Relaxed structures from a DFT study of interstitial N in Si (Fd-3m)

They can include metastable forms and reference structures, such as a clean host or a free molecule. Learned potentials proposed many of the starting structures, and made any amorphous part.

A periodic cell (NSi216, net moment 1 μB), relaxed in HSE06:
217
Lattice="16.3327 0 0 0 0 16.3327 0 -16.3327 0" pbc="T T T"
Si 0.936 -15.912 0.435
Si 6.131 -15.659 0.675
Si 11.566 -15.642 0.686
Si 3.397 -12.958 0.677
Si 8.841 -12.927 0.68
Si 14.128 -12.769 0.743
Si 0.668 -10.208 0.686
Si 6.118 -10.214 0.677
Si 11.489 -10.131 0.674
Si 3.401 -7.492 0.679
Si 8.821 -7.463 0.675
Si 14.285 -7.483 0.68
Si 0.685 -4.773 0.675
Si 6.137 -4.779 0.672
Si 11.572 -4.76 0.677
Si 3.458 -2.099 0.66
Si 8.851 -2.042 0.679
Si 14.316 -2.039 0.677
N 16.156 -14.799 0.936
Si 4.77 -14.3 2.038
Si 10.2 -14.284 2.046
Si 2.022 -11.585 2.036
Si 7.479 -11.568 2.042
Si 4.758 -8.854 2.04
Si 15.642 -8.842 2.046
Si 2.041 -6.13 2.041
Si 7.478 -6.12 2.044
Si 12.927 -6.121 2.042
Si 4.793 -3.434 2.038
Si 10.212 -3.399 2.04
Si 15.658 -3.411 2.038
Si 2.128 -0.77 2.047
Si 7.489 -0.683 2.041
Si 12.944 -0.664 2.036
Si 12.798 -11.439 2.075
Si 10.158 -8.799 2.051
Si 15.395 -14.036 2.21
Si 3.407 -15.657 3.397
Si 8.844 -15.65 3.404
Si 6.122 -12.933 3.402
Si 11.532 -12.904 3.416
Si 3.393 -10.222 3.393
Si 8.829 -10.197 3.406
Si 14.262 -10.174 3.416
Si 0.676 -7.486 3.404
Si 6.116 -7.486 3.4
Si 11.556 -7.47 3.406
Si 3.401 -4.766 3.399
Si 8.845 -4.758 3.4
Si 14.292 -4.764 3.402
Si 0.682 -2.049 3.397
Si 6.124 -2.042 3.399
Si 11.581 -2.035 3.393
Si 14.23 -15.638 3.473
Si 0.664 -12.872 3.473
Si 2.03 -14.299 4.759
Si 7.482 -14.292 4.766
Si 12.879 -14.263 4.801
Si 4.757 -11.574 4.761
Si 10.18 -11.555 4.781
Si 15.621 -11.521 4.801
Si 2.037 -8.853 4.758
Si 7.472 -8.842 4.769
Si 12.913 -8.821 4.781
Si 4.758 -6.126 4.762
Si 10.201 -6.113 4.769
Si 15.65 -6.124 4.766
Si 2.038 -3.405 4.765
Si 7.485 -3.4 4.762
Si 12.932 -3.398 4.761
Si 4.764 -0.68 4.765
Si 10.212 -0.678 4.758
Si 15.658 -0.672 4.759
Si 0.678 -15.652 6.13
Si 6.125 -15.654 6.127
Si 11.544 -15.646 6.143
Si 3.396 -12.937 6.119
Si 8.83 -12.926 6.137
Si 14.276 -12.918 6.141
Si 0.672 -10.186 6.144
Si 6.114 -10.209 6.125
Si 11.559 -10.2 6.132
Si 3.398 -7.492 6.118
Si 8.842 -7.483 6.125
Si 14.284 -7.471 6.137
Si 0.68 -4.767 6.127
Si 6.124 -4.766 6.118
Si 11.568 -4.755 6.125
Si 3.401 -2.043 6.123
Si 8.85 -2.04 6.118
Si 14.295 -2.037 6.119
Si 4.76 -14.293 7.484
Si 10.195 -14.284 7.497
Si 15.646 -14.288 7.487
Si 2.033 -11.573 7.481
Si 7.471 -11.566 7.494
Si 12.918 -11.56 7.499
Si 4.756 -8.849 7.485
Si 10.2 -8.842 7.492
Si 15.642 -8.837 7.497
Si 2.039 -6.134 7.482
Si 7.482 -6.124 7.485
Si 12.924 -6.113 7.494
Si 4.765 -3.407 7.479
Si 10.207 -3.398 7.485
Si 15.651 -3.402 7.484
Si 2.041 -0.683 7.486
Si 7.492 -0.681 7.482
Si 12.931 -0.675 7.481
Si 3.403 -15.655 8.845
Si 8.851 -15.655 8.847
Si 14.289 -15.651 8.848
Si 0.677 -12.931 8.849
Si 3.396 -10.214 8.843
Si 0.68 -7.493 8.847
Si 6.122 -7.49 8.844
Si 3.407 -4.774 8.835
Si 8.848 -4.764 8.844
Si 0.681 -2.045 8.845
Si 6.132 -2.048 8.835
Si 11.572 -2.038 8.843
Si 6.116 -12.932 8.851
Si 11.563 -12.928 8.856
Si 8.841 -10.208 8.851
Si 14.287 -10.205 8.856
Si 11.566 -7.483 8.851
Si 14.29 -4.758 8.851
Si 2.041 -14.295 10.206
Si 7.498 -14.289 10.195
Si 12.93 -14.291 10.212
Si 4.753 -11.572 10.21
Si 10.204 -11.567 10.214
Si 15.649 -11.572 10.212
Si 2.036 -8.858 10.209
Si 7.481 -8.848 10.209
Si 12.925 -8.846 10.214
Si 4.763 -6.131 10.205
Si 10.206 -6.123 10.209
Si 15.647 -6.14 10.195
Si 2.045 -3.416 10.192
Si 7.49 -3.405 10.205
Si 12.93 -3.394 10.21
Si 4.774 -0.687 10.192
Si 10.216 -0.678 10.209
Si 15.653 -0.682 10.206
Si 6.154 -15.663 11.539
Si 0.688 -4.796 11.538
Si 3.418 -2.059 11.544
Si 0.684 -15.658 11.567
Si 11.575 -15.652 11.577
Si 3.394 -12.933 11.573
Si 8.847 -12.931 11.572
Si 14.292 -12.933 11.576
Si 0.677 -10.217 11.577
Si 6.119 -10.213 11.567
Si 11.568 -10.21 11.575
Si 3.403 -7.498 11.564
Si 8.846 -7.488 11.568
Si 14.29 -7.488 11.572
Si 6.13 -4.772 11.563
Si 11.571 -4.761 11.567
Si 8.857 -2.045 11.564
Si 14.291 -2.036 11.573
Si 4.809 -14.293 12.88
Si 10.212 -14.288 12.934
Si 15.657 -14.298 12.933
Si 2.024 -11.585 12.949
Si 7.481 -11.57 12.928
Si 12.93 -11.572 12.938
Si 4.759 -8.858 12.93
Si 15.646 -8.853 12.934
Si 10.206 -8.848 12.931
Si 2.043 -6.14 12.922
Si 7.488 -6.129 12.929
Si 12.928 -6.123 12.928
Si 15.651 -3.451 12.88
Si 4.771 -3.413 12.922
Si 10.216 -3.4 12.93
Si 2.061 -0.703 12.898
Si 7.499 -0.684 12.922
Si 12.943 -0.665 12.949
Si 3.489 -15.689 14.209
Si 0.715 -2.131 14.208
Si 8.852 -15.654 14.29
Si 14.314 -15.642 14.321
Si 0.667 -12.956 14.321
Si 6.125 -12.935 14.288
Si 11.575 -12.935 14.303
Si 3.395 -10.218 14.294
Si 8.842 -10.21 14.287
Si 14.293 -10.217 14.303
Si 0.679 -7.493 14.29
Si 6.125 -7.497 14.285
Si 11.568 -7.484 14.287
Si 3.416 -4.787 14.278
Si 8.855 -4.767 14.285
Si 14.293 -4.766 14.288
Si 6.145 -2.057 14.278
Si 11.576 -2.036 14.294
Si 2.157 -14.322 15.538
Si 15.681 -0.8 15.537
Si 7.488 -14.293 15.649
Si 4.77 -6.14 15.649
Si 15.651 -6.129 15.649
Si 2.059 -3.434 15.639
Si 7.498 -3.412 15.649
Si 4.792 -0.701 15.639
Si 12.941 -14.271 15.69
Si 4.755 -11.58 15.654
Si 10.2 -11.565 15.652
Si 15.629 -11.583 15.69
Si 2.036 -8.854 15.655
Si 7.482 -8.852 15.651
Si 12.923 -8.842 15.652
Si 10.21 -6.124 15.651
Si 12.939 -3.397 15.653
Si 10.213 -0.678 15.655
